Relaxed structures: Cmcm BaPdS2(010) on P42/mnm TiO2(101)

2 cells of BaPdS2(010) on 3 of TiO2(101), with [001] along [10-1]; the film is strained by +1.5% and −2.6% in the plane and +0.5% along its normal. The learned potential PET-MAD placed the film on the substrate, for up to three pairs of terminations. DFT then relaxed up to 6 Å on each side of the interface, with the rest of the substrate held and the rest of the film rigid, and the same atoms of each slab alone.

The strained slab of Cmcm BaPdS2(010) alone (20 Ba, 20 Pd and 40 S atoms), relaxed in r2SCAN+rVV10:
80
Lattice="0 5.4581 0 -13.7624 0 0 0 0 38.4" pbc="T T F"
Ba -9.579 5.349 7.068
Ba -2.698 5.349 7.068
S -11.404 2.621 7.4
S -7.764 2.621 7.4
S -4.523 2.621 7.4
S -0.882 2.621 7.4
Pd -13.023 1.258 8.459
Pd -6.142 1.258 8.459
Pd -13.023 3.984 8.459
Pd -6.142 3.984 8.459
S -7.769 5.35 9.536
S -0.888 5.35 9.536
S -11.395 5.351 9.533
S -4.514 5.351 9.533
Ba -9.583 2.619 10.099
Ba -2.701 2.619 10.099
Ba -13.022 5.35 12.229
Ba -6.141 5.35 12.229
S -11.214 2.638 12.793
S -7.951 2.607 12.793
S -4.333 2.638 12.793
S -1.069 2.607 12.793
Pd -9.582 1.254 13.837
Pd -2.701 1.254 13.837
Pd -9.581 3.983 13.845
Pd -2.7 3.983 13.845
S -7.949 5.333 14.887
S -1.068 5.333 14.887
S -11.216 5.367 14.889
S -4.335 5.367 14.889
Ba -13.022 2.622 15.453
Ba -6.141 2.622 15.453
Ba -9.581 5.35 17.588
Ba -2.7 5.35 17.588
S -11.391 2.607 18.152
S -7.774 2.638 18.153
S -4.51 2.607 18.152
S -0.893 2.638 18.153
Pd -13.023 1.254 19.196
Pd -6.141 1.254 19.196
Pd -13.022 3.983 19.204
Pd -6.141 3.983 19.204
S -11.39 5.333 20.247
S -4.509 5.333 20.247
S -7.776 5.367 20.248
S -0.894 5.367 20.248
Ba -9.581 2.622 20.812
Ba -2.7 2.622 20.812
Ba -13.022 5.35 22.948
Ba -6.141 5.35 22.948
S -11.214 2.638 23.512
S -7.951 2.607 23.512
S -4.333 2.638 23.512
S -1.069 2.607 23.512
Pd -9.582 1.254 24.556
Pd -2.701 1.254 24.556
Pd -9.581 3.983 24.564
Pd -2.7 3.983 24.564
S -7.949 5.333 25.607
S -1.068 5.333 25.607
S -11.216 5.367 25.608
S -4.335 5.367 25.608
Ba -13.022 2.622 26.172
Ba -6.141 2.622 26.172
Ba -9.579 5.344 28.301
Ba -2.698 5.344 28.301
S -11.397 2.623 28.87
S -7.773 2.62 28.864
S -4.515 2.623 28.87
S -0.891 2.62 28.864
Pd -13.027 1.252 29.963
Pd -6.145 1.252 29.963
Pd -13.026 3.987 29.965
Pd -6.145 3.987 29.965
S -7.776 5.349 31.03
S -0.895 5.349 31.03
S -11.4 5.351 31.032
S -4.519 5.351 31.032
Ba -9.583 2.619 31.335
Ba -2.702 2.619 31.335
